Relaxed structures from a DFT study of SF4 adsorbed on Si(100)-(2×1), with one OH and one H on each dimer, and every OH on the same side of the row

They can include metastable forms and reference structures, such as a clean host or a free molecule. Learned potentials proposed many of the starting structures, and made any amorphous part.

A slab (F4H24O4SSi56), relaxed in r2SCAN+rVV10 with the first 32 atoms held:
89
Lattice="10.8715 0 0 0 10.8715 0 0 0 32" pbc="T T F"
H 0.806 0.806 5.006
H 6.239 0.804 5
H 1.912 1.912 5.006
H 7.35 1.914 5
H 3.524 3.524 5.006
H 8.957 3.522 5
H 4.63 4.63 5.006
H 10.068 4.632 5
H 0.804 6.239 5
H 6.242 6.242 5.006
H 7.348 7.348 5.006
H 1.914 7.35 5
H 3.522 8.957 5
H 8.959 8.959 5.006
H 4.632 10.068 5
H 10.066 10.066 5.006
Si 0 0 5.928
Si 5.436 0 5.928
Si 2.718 2.718 5.928
Si 8.154 2.718 5.928
Si 0 5.436 5.928
Si 5.436 5.436 5.928
Si 2.718 8.154 5.928
Si 8.154 8.154 5.928
Si 4.077 1.359 7.287
Si 9.513 1.359 7.287
Si 1.359 4.077 7.287
Si 6.795 4.077 7.287
Si 4.077 6.795 7.287
Si 9.513 6.795 7.287
Si 1.359 9.513 7.287
Si 6.795 9.513 7.287
Si 8.133 0.024 8.643
Si 5.458 2.706 8.644
Si 10.848 2.739 8.645
Si 8.172 5.408 8.642
Si 2.697 5.461 8.645
Si 0.032 8.134 8.642
Si 5.411 8.175 8.644
Si 2.733 10.846 8.644
Si 1.349 1.35 9.926
Si 4.082 4.091 9.93
Si 6.783 6.782 9.918
Si 9.527 9.521 9.915
Si 6.798 1.368 10.073
Si 9.509 4.074 10.08
Si 1.368 6.801 10.084
Si 4.065 9.504 10.08
Si 2.736 2.698 11.22
Si 8.187 8.121 11.196
Si 5.427 5.45 11.279
Si 10.867 10.87 11.271
Si 5.432 0.001 11.448
Si 8.153 2.717 11.489
Si 0.008 5.432 11.462
Si 2.725 8.147 11.51
Si 6.879 9.421 12.624
Si 4.019 1.42 12.721
Si 1.445 3.996 12.676
Si 6.722 4.144 12.739
Si 9.454 6.854 12.717
Si 9.566 1.292 12.769
Si 4.141 6.729 12.808
Si 1.287 9.576 12.752
Si 2.206 0.525 13.924
Si 0.505 2.246 13.943
Si 7.666 5.934 13.939
Si 5.996 7.681 13.932
Si 10.354 8.652 13.944
Si 8.611 10.326 13.918
Si 4.935 3.204 13.951
Si 3.202 4.886 13.974
H 2.575 0.205 15.341
H 5.301 2.819 15.347
H 8.038 5.588 15.344
H 10.668 8.289 15.357
O 7.936 10.567 15.433
O 0.067 2.696 15.481
O 2.693 5.148 15.529
O 5.712 8.266 15.483
F 2.534 7.901 15.598
H 6.33 8.97 15.736
H 2.555 6.079 15.756
H 0.648 3.343 15.898
H 8.457 0.179 16.08
S 3.469 8.957 16.645
F 3.85 7.664 17.43
F 2.131 9.267 17.4
F 4.295 9.835 17.768

A slab (F4H24O4SSi56), relaxed in r2SCAN+rVV10 with the first 32 atoms held:
89
Lattice="10.8715 0 0 0 10.8715 0 0 0 32" pbc="T T F"
H 0.806 0.806 5.006
H 6.239 0.804 5
H 1.912 1.912 5.006
H 7.35 1.914 5
H 3.524 3.524 5.006
H 8.957 3.522 5
H 4.63 4.63 5.006
H 10.068 4.632 5
H 0.804 6.239 5
H 6.242 6.242 5.006
H 7.348 7.348 5.006
H 1.914 7.35 5
H 3.522 8.957 5
H 8.959 8.959 5.006
H 4.632 10.068 5
H 10.066 10.066 5.006
Si 0 0 5.928
Si 5.436 0 5.928
Si 2.718 2.718 5.928
Si 8.154 2.718 5.928
Si 0 5.436 5.928
Si 5.436 5.436 5.928
Si 2.718 8.154 5.928
Si 8.154 8.154 5.928
Si 4.077 1.359 7.287
Si 9.513 1.359 7.287
Si 1.359 4.077 7.287
Si 6.795 4.077 7.287
Si 4.077 6.795 7.287
Si 9.513 6.795 7.287
Si 1.359 9.513 7.287
Si 6.795 9.513 7.287
Si 8.133 0.023 8.642
Si 5.457 2.705 8.645
Si 10.85 2.739 8.642
Si 8.17 5.411 8.644
Si 2.697 5.461 8.646
Si 0.03 8.134 8.643
Si 5.411 8.175 8.643
Si 2.736 10.845 8.645
Si 1.35 1.351 9.922
Si 4.081 4.09 9.931
Si 6.781 6.785 9.923
Si 9.523 9.519 9.915
Si 6.796 1.364 10.073
Si 9.514 4.077 10.075
Si 1.372 6.805 10.085
Si 4.065 9.498 10.082
Si 2.733 2.699 11.222
Si 8.18 8.127 11.206
Si 5.424 5.449 11.281
Si 0.002 10.865 11.261
Si 5.433 10.865 11.449
Si 8.162 2.714 11.476
Si 0.009 5.44 11.462
Si 2.724 8.147 11.519
Si 6.876 9.425 12.646
Si 9.573 1.288 12.749
Si 4.007 1.404 12.714
Si 1.433 3.995 12.683
Si 6.744 4.147 12.724
Si 9.457 6.862 12.718
Si 4.143 6.727 12.819
Si 1.289 9.585 12.755
Si 0.503 2.234 13.942
Si 4.963 3.183 13.911
Si 3.225 4.847 13.948
Si 7.673 5.935 13.939
Si 5.996 7.675 13.948
Si 10.357 8.66 13.944
Si 8.619 10.339 13.921
Si 2.209 0.518 13.951
H 5.294 2.834 15.33
H 8.047 5.574 15.339
F 2.629 8.286 15.259
H 2.586 0.199 15.358
H 10.67 8.293 15.355
O 7.976 10.628 15.438
O 0.029 2.688 15.471
O 2.707 5.03 15.545
O 5.679 8.212 15.499
H 6.229 8.952 15.789
H 0.559 3.384 15.873
H 8.524 0.245 16.059
H 3.328 4.686 16.196
S 3.307 7.555 16.64
F 1.845 7.347 17.16
F 3.537 8.991 17.213
F 3.85 6.94 18.103

A slab (F4H24O4SSi56), relaxed in r2SCAN+rVV10 with the first 32 atoms held:
89
Lattice="10.8715 0 0 0 10.8715 0 0 0 32" pbc="T T F"
H 0.806 0.806 5.006
H 6.239 0.804 5
H 1.912 1.912 5.006
H 7.35 1.914 5
H 3.524 3.524 5.006
H 8.957 3.522 5
H 4.63 4.63 5.006
H 10.068 4.632 5
H 0.804 6.239 5
H 6.242 6.242 5.006
H 7.348 7.348 5.006
H 1.914 7.35 5
H 3.522 8.957 5
H 8.959 8.959 5.006
H 4.632 10.068 5
H 10.066 10.066 5.006
Si 0 0 5.928
Si 5.436 0 5.928
Si 2.718 2.718 5.928
Si 8.154 2.718 5.928
Si 0 5.436 5.928
Si 5.436 5.436 5.928
Si 2.718 8.154 5.928
Si 8.154 8.154 5.928
Si 4.077 1.359 7.287
Si 9.513 1.359 7.287
Si 1.359 4.077 7.287
Si 6.795 4.077 7.287
Si 4.077 6.795 7.287
Si 9.513 6.795 7.287
Si 1.359 9.513 7.287
Si 6.795 9.513 7.287
Si 8.133 0.024 8.643
Si 5.458 2.706 8.644
Si 10.848 2.739 8.645
Si 8.172 5.408 8.642
Si 2.697 5.461 8.645
Si 0.032 8.134 8.642
Si 5.411 8.175 8.644
Si 2.733 10.846 8.645
Si 1.35 1.351 9.926
Si 4.082 4.091 9.93
Si 6.783 6.782 9.918
Si 9.527 9.521 9.915
Si 6.798 1.368 10.073
Si 9.509 4.074 10.079
Si 1.369 6.801 10.084
Si 4.065 9.503 10.08
Si 2.736 2.698 11.221
Si 8.186 8.122 11.197
Si 5.428 5.45 11.279
Si 10.868 10.87 11.27
Si 5.433 0 11.448
Si 8.153 2.717 11.488
Si 0.009 5.433 11.462
Si 2.725 8.146 11.51
Si 6.88 9.422 12.627
Si 4.019 1.42 12.72
Si 1.445 3.997 12.678
Si 6.723 4.143 12.739
Si 9.455 6.855 12.716
Si 9.567 1.292 12.766
Si 4.141 6.728 12.809
Si 1.288 9.576 12.752
Si 2.206 0.525 13.924
Si 0.504 2.246 13.942
Si 7.668 5.934 13.939
Si 5.996 7.679 13.932
Si 10.354 8.652 13.944
Si 8.613 10.327 13.919
Si 4.937 3.203 13.951
Si 3.204 4.885 13.976
H 2.574 0.207 15.342
H 5.304 2.818 15.346
H 8.04 5.589 15.343
H 10.668 8.288 15.357
O 7.942 10.573 15.434
O 0.062 2.692 15.48
O 2.7 5.143 15.533
O 5.71 8.257 15.486
F 2.518 7.894 15.611
H 6.325 8.96 15.746
H 2.551 6.073 15.761
H 0.643 3.335 15.901
H 8.464 0.187 16.078
S 3.473 8.949 16.642
F 3.849 7.657 17.431
F 2.148 9.276 17.411
F 4.322 9.826 17.75

A slab (F4H24O4SSi56), relaxed in r2SCAN+rVV10 with the first 32 atoms held:
89
Lattice="10.8715 0 0 0 10.8715 0 0 0 32" pbc="T T F"
H 0.806 0.806 5.006
H 6.239 0.804 5
H 1.912 1.912 5.006
H 7.35 1.914 5
H 3.524 3.524 5.006
H 8.957 3.522 5
H 4.63 4.63 5.006
H 10.068 4.632 5
H 0.804 6.239 5
H 6.242 6.242 5.006
H 7.348 7.348 5.006
H 1.914 7.35 5
H 3.522 8.957 5
H 8.959 8.959 5.006
H 4.632 10.068 5
H 10.066 10.066 5.006
Si 0 0 5.928
Si 5.436 0 5.928
Si 2.718 2.718 5.928
Si 8.154 2.718 5.928
Si 0 5.436 5.928
Si 5.436 5.436 5.928
Si 2.718 8.154 5.928
Si 8.154 8.154 5.928
Si 4.077 1.359 7.287
Si 9.513 1.359 7.287
Si 1.359 4.077 7.287
Si 6.795 4.077 7.287
Si 4.077 6.795 7.287
Si 9.513 6.795 7.287
Si 1.359 9.513 7.287
Si 6.795 9.513 7.287
Si 8.132 0.026 8.643
Si 5.459 2.706 8.645
Si 10.848 2.74 8.644
Si 8.17 5.408 8.643
Si 2.697 5.46 8.646
Si 0.031 8.135 8.642
Si 5.412 8.175 8.643
Si 2.733 10.845 8.644
Si 1.349 1.352 9.924
Si 4.083 4.09 9.931
Si 6.781 6.781 9.92
Si 9.526 9.522 9.914
Si 6.8 1.371 10.076
Si 9.508 4.073 10.08
Si 1.367 6.801 10.083
Si 4.068 9.504 10.078
Si 2.739 2.693 11.219
Si 8.189 8.119 11.195
Si 10.864 0.004 11.269
Si 5.425 5.449 11.284
Si 5.432 0.003 11.447
Si 8.156 2.718 11.496
Si 0.006 5.432 11.462
Si 2.725 8.147 11.504
Si 6.884 9.426 12.618
Si 4.017 1.417 12.723
Si 1.437 3.986 12.669
Si 6.725 4.147 12.745
Si 9.454 6.854 12.72
Si 1.292 9.584 12.739
Si 9.572 1.294 12.779
Si 4.132 6.727 12.811
Si 2.22 0.507 13.945
Si 4.936 3.205 13.947
Si 7.66 5.945 13.944
Si 5.985 7.694 13.923
Si 10.367 8.651 13.938
Si 8.616 10.322 13.92
Si 0.521 2.237 13.955
Si 3.184 4.874 13.965
H 2.596 0.143 15.344
H 5.293 2.817 15.344
H 8.04 5.599 15.347
H 10.71 8.284 15.346
O 7.928 10.559 15.43
O 0.098 2.723 15.485
O 2.562 5.106 15.489
O 5.682 8.312 15.461
H 6.24 9.076 15.677
H 0.667 3.409 15.855
H 8.451 0.146 16.094
H 3.233 5.312 16.154
F 5.039 5.516 16.696
S 5.79 6.828 17.561
F 4.358 7.435 17.666
F 6.336 8.095 18.472
F 5.728 5.936 18.85

A slab (F4H24O4SSi56), relaxed in r2SCAN+rVV10 with the first 32 atoms held:
89
Lattice="10.8715 0 0 0 10.8715 0 0 0 32" pbc="T T F"
H 0.806 0.806 5.006
H 6.239 0.804 5
H 1.912 1.912 5.006
H 7.35 1.914 5
H 3.524 3.524 5.006
H 8.957 3.522 5
H 4.63 4.63 5.006
H 10.068 4.632 5
H 0.804 6.239 5
H 6.242 6.242 5.006
H 7.348 7.348 5.006
H 1.914 7.35 5
H 3.522 8.957 5
H 8.959 8.959 5.006
H 4.632 10.068 5
H 10.066 10.066 5.006
Si 0 0 5.928
Si 5.436 0 5.928
Si 2.718 2.718 5.928
Si 8.154 2.718 5.928
Si 0 5.436 5.928
Si 5.436 5.436 5.928
Si 2.718 8.154 5.928
Si 8.154 8.154 5.928
Si 4.077 1.359 7.287
Si 9.513 1.359 7.287
Si 1.359 4.077 7.287
Si 6.795 4.077 7.287
Si 4.077 6.795 7.287
Si 9.513 6.795 7.287
Si 1.359 9.513 7.287
Si 6.795 9.513 7.287
Si 5.443 2.725 8.636
Si 10.847 2.744 8.64
Si 8.179 5.414 8.649
Si 0.016 8.131 8.647
Si 5.411 8.172 8.644
Si 2.736 10.852 8.643
Si 8.146 10.866 8.637
Si 2.708 5.456 8.654
Si 1.351 1.365 9.918
Si 6.789 6.79 9.928
Si 6.797 1.365 9.998
Si 4.096 4.105 9.973
Si 9.503 9.479 9.961
Si 9.528 4.088 10.084
Si 1.357 6.795 10.071
Si 4.062 9.497 10.072
Si 2.695 2.74 11.243
Si 0.018 10.847 11.241
Si 5.481 5.464 11.323
Si 8.12 8.113 11.297
Si 5.43 0.045 11.38
Si 8.171 2.663 11.405
Si 0.019 5.451 11.499
Si 2.707 8.13 11.487
Si 6.863 9.56 12.648
Si 9.607 1.292 12.694
Si 3.987 1.407 12.659
Si 6.774 4.045 12.695
Si 1.286 9.565 12.747
Si 1.445 4.029 12.778
Si 4.12 6.715 12.786
Si 9.455 6.869 12.789
Si 2.221 0.502 13.922
Si 0.513 2.199 13.94
Si 4.943 3.142 13.894
Si 8.636 10.425 13.943
Si 3.268 4.874 14.047
Si 8.327 5.211 14.042
Si 5.435 8.273 13.954
Si 10.347 8.696 13.988
H 9.357 4.243 14.517
O 4.384 9.146 14.856
F 6.482 7.576 14.987
H 2.564 0.221 15.345
H 5.253 2.66 15.268
H 10.711 8.347 15.392
H 4.735 9.839 15.425
O 8.068 10.865 15.436
O 10.862 2.474 15.497
O 2.924 5.121 15.627
S 6.706 5.245 15.709
H 8.62 0.593 15.949
H 0.575 2.989 16.062
F 7.183 3.827 16.219
H 3.718 5.115 16.225
F 7.363 6.093 16.858
F 5.207 5.011 16.995

A slab (F4H24O4SSi56), relaxed in r2SCAN+rVV10 with the first 32 atoms held:
89
Lattice="10.8715 0 0 0 10.8715 0 0 0 32" pbc="T T F"
H 0.806 0.806 5.006
H 6.239 0.804 5
H 1.912 1.912 5.006
H 7.35 1.914 5
H 3.524 3.524 5.006
H 8.957 3.522 5
H 4.63 4.63 5.006
H 10.068 4.632 5
H 0.804 6.239 5
H 6.242 6.242 5.006
H 7.348 7.348 5.006
H 1.914 7.35 5
H 3.522 8.957 5
H 8.959 8.959 5.006
H 4.632 10.068 5
H 10.066 10.066 5.006
Si 0 0 5.928
Si 5.436 0 5.928
Si 2.718 2.718 5.928
Si 8.154 2.718 5.928
Si 0 5.436 5.928
Si 5.436 5.436 5.928
Si 2.718 8.154 5.928
Si 8.154 8.154 5.928
Si 4.077 1.359 7.287
Si 9.513 1.359 7.287
Si 1.359 4.077 7.287
Si 6.795 4.077 7.287
Si 4.077 6.795 7.287
Si 9.513 6.795 7.287
Si 1.359 9.513 7.287
Si 6.795 9.513 7.287
Si 8.129 0.029 8.639
Si 10.86 2.729 8.631
Si 8.134 5.432 8.622
Si 2.706 5.458 8.647
Si 0.048 8.122 8.641
Si 5.448 2.716 8.652
Si 5.409 8.175 8.658
Si 2.748 10.833 8.661
Si 1.377 1.364 9.93
Si 9.536 9.518 9.884
Si 4.088 4.111 9.96
Si 9.456 4.057 9.986
Si 6.767 6.788 9.954
Si 6.781 1.367 10.07
Si 1.388 6.785 10.096
Si 4.069 9.478 10.129
Si 8.183 8.164 11.191
Si 0.038 10.839 11.224
Si 2.726 2.744 11.265
Si 5.444 5.43 11.347
Si 10.774 5.425 11.338
Si 8.173 2.709 11.445
Si 5.414 0.035 11.479
Si 2.761 8.078 11.59
Si 1.205 3.949 12.591
Si 6.937 9.516 12.636
Si 9.606 1.271 12.672
Si 9.477 6.882 12.662
Si 1.326 9.583 12.739
Si 4.009 1.479 12.773
Si 6.815 4.136 12.753
Si 4.266 6.723 12.948
F 1.978 5.087 13.467
Si 7.749 5.97 13.928
Si 6.126 7.765 13.912
Si 10.393 8.656 13.912
Si 8.69 10.373 13.908
Si 2.215 0.52 13.964
Si 0.453 2.181 13.965
Si 5.17 3.082 14.068
Si 4.182 5.131 14.795
H 5.773 2.438 15.273
H 8.188 5.643 15.313
H 10.725 8.262 15.314
H 2.565 0.142 15.365
O 8.107 10.723 15.43
O 10.725 2.515 15.472
O 5.754 8.245 15.481
F 2.858 4.994 15.723
H 6.296 8.966 15.824
H 8.612 0.49 15.944
O 5.329 5.573 15.882
H 0.48 2.894 16.116
H 5.424 6.51 16.12
F 3.265 2.498 16.909
S 2.155 3.379 17.652
F 1.717 2.285 18.738
